Relaxed structures: Ni(001) on LaScO3(100) (orthorhombic perovskite structure)

The metal film is strained to fit the substrate, and the learned potential PET-MAD placed it. DFT then relaxed the substrate's upper half and the film's two nearest planes, with the rest of the film rigid.

The substrate's slab alone (16 La, 48 O and 16 Sc atoms), relaxed in r2SCAN+rVV10:
80
Lattice="0 5.6646 0 -16.1427 0 0 0 0 28.3008" pbc="T T F"
O -16.024 0.891 5.5
O -12.227 0.891 5.501
O -7.952 0.891 5.5
O -4.155 0.891 5.501
O -14.126 3.338 6.114
O -6.054 3.338 6.114
La -10.09 0.109 6.211
La -2.018 0.109 6.211
Sc -16.042 2.668 6.434
Sc -12.209 2.668 6.433
Sc -7.97 2.668 6.434
Sc -4.138 2.668 6.433
O -10.089 2.457 6.499
O -2.018 2.457 6.499
La -14.126 5.635 6.536
La -6.055 5.635 6.536
O -11.725 4.466 7.526
O -8.454 4.466 7.526
O -3.653 4.466 7.526
O -0.382 4.466 7.526
O -15.73 1.718 8.153
O -12.518 1.719 8.154
O -7.659 1.718 8.153
O -4.447 1.719 8.154
La -10.09 2.933 8.971
La -2.019 2.933 8.971
O -14.125 5.099 9.076
O -6.054 5.099 9.076
Sc -16.12 5.636 9.234
Sc -12.13 5.636 9.233
Sc -8.049 5.636 9.234
Sc -4.059 5.636 9.233
O -10.089 0.529 9.326
O -2.018 0.529 9.326
La -14.125 2.774 9.602
La -6.054 2.774 9.602
O -11.69 3.99 10.446
O -8.489 3.99 10.446
O -3.618 3.99 10.446
O -0.418 3.99 10.446
O -15.725 1.158 10.974
O -12.525 1.158 10.974
O -7.654 1.158 10.974
O -4.453 1.158 10.974
La -10.09 5.606 11.819
La -2.019 5.606 11.819
O -14.126 3.361 12.096
O -6.054 3.361 12.096
Sc -12.085 2.803 12.186
Sc -8.095 2.803 12.186
Sc -4.013 2.803 12.186
Sc -0.024 2.803 12.186
O -10.09 2.267 12.344
O -2.019 2.267 12.344
La -14.125 0.102 12.449
La -6.053 0.102 12.449
O -8.485 4.549 13.267
O -0.414 4.549 13.267
O -11.697 4.551 13.266
O -3.626 4.551 13.266
O -15.762 1.632 13.892
O -12.49 1.633 13.892
O -7.69 1.632 13.892
O -4.419 1.633 13.892
La -10.089 2.802 14.883
La -2.017 2.802 14.883
O -14.126 5.29 14.921
O -6.054 5.29 14.921
Sc -12.006 5.5 14.986
Sc -8.174 5.5 14.986
Sc -3.935 5.5 14.986
Sc -0.102 5.5 14.986
La -14.125 2.941 15.206
La -6.054 2.941 15.206
O -10.09 0.505 15.306
O -2.018 0.505 15.306
O -11.988 3.723 15.918
O -8.191 3.723 15.918
O -3.917 3.723 15.918
O -0.119 3.723 15.918

The strained film alone (60 Ni atoms), relaxed in r2SCAN+rVV10:
60
Lattice="0 5.6646 0 -16.1427 0 0 0 0 28.3008" pbc="T T F"
Ni -13.582 0.926 18.21
Ni -8.201 0.926 18.21
Ni -2.821 0.926 18.21
Ni -11.43 2.058 18.21
Ni -6.049 2.058 18.21
Ni -0.668 2.058 18.21
Ni -14.659 3.191 18.21
Ni -9.278 3.191 18.21
Ni -3.897 3.191 18.21
Ni -12.506 4.324 18.21
Ni -7.125 4.324 18.21
Ni -1.744 4.324 18.21
Ni -15.735 5.457 18.21
Ni -10.354 5.457 18.21
Ni -4.973 5.457 18.21
Ni -11.968 0.359 19.868
Ni -6.587 0.359 19.868
Ni -1.206 0.359 19.868
Ni -15.197 1.492 19.868
Ni -9.816 1.492 19.868
Ni -4.435 1.492 19.868
Ni -13.044 2.625 19.868
Ni -7.663 2.625 19.868
Ni -2.282 2.625 19.868
Ni -10.892 3.758 19.868
Ni -5.511 3.758 19.868
Ni -0.13 3.758 19.868
Ni -14.12 4.891 19.868
Ni -8.739 4.891 19.868
Ni -3.359 4.891 19.868
Ni -13.584 0.924 21.622
Ni -8.203 0.924 21.622
Ni -2.822 0.924 21.622
Ni -11.431 2.057 21.622
Ni -6.05 2.057 21.622
Ni -0.669 2.057 21.622
Ni -14.66 3.19 21.622
Ni -9.279 3.19 21.622
Ni -3.898 3.19 21.622
Ni -12.507 4.323 21.622
Ni -7.126 4.323 21.622
Ni -1.745 4.323 21.622
Ni -15.736 5.456 21.622
Ni -10.355 5.456 21.622
Ni -4.974 5.456 21.622
Ni -11.969 0.358 23.355
Ni -6.588 0.358 23.355
Ni -1.207 0.358 23.355
Ni -15.198 1.491 23.355
Ni -9.817 1.491 23.355
Ni -4.436 1.491 23.355
Ni -13.045 2.624 23.355
Ni -7.664 2.624 23.355
Ni -2.284 2.624 23.355
Ni -10.893 3.757 23.355
Ni -5.512 3.757 23.355
Ni -0.131 3.757 23.355
Ni -14.122 4.889 23.355
Ni -8.741 4.889 23.355
Ni -3.36 4.889 23.355
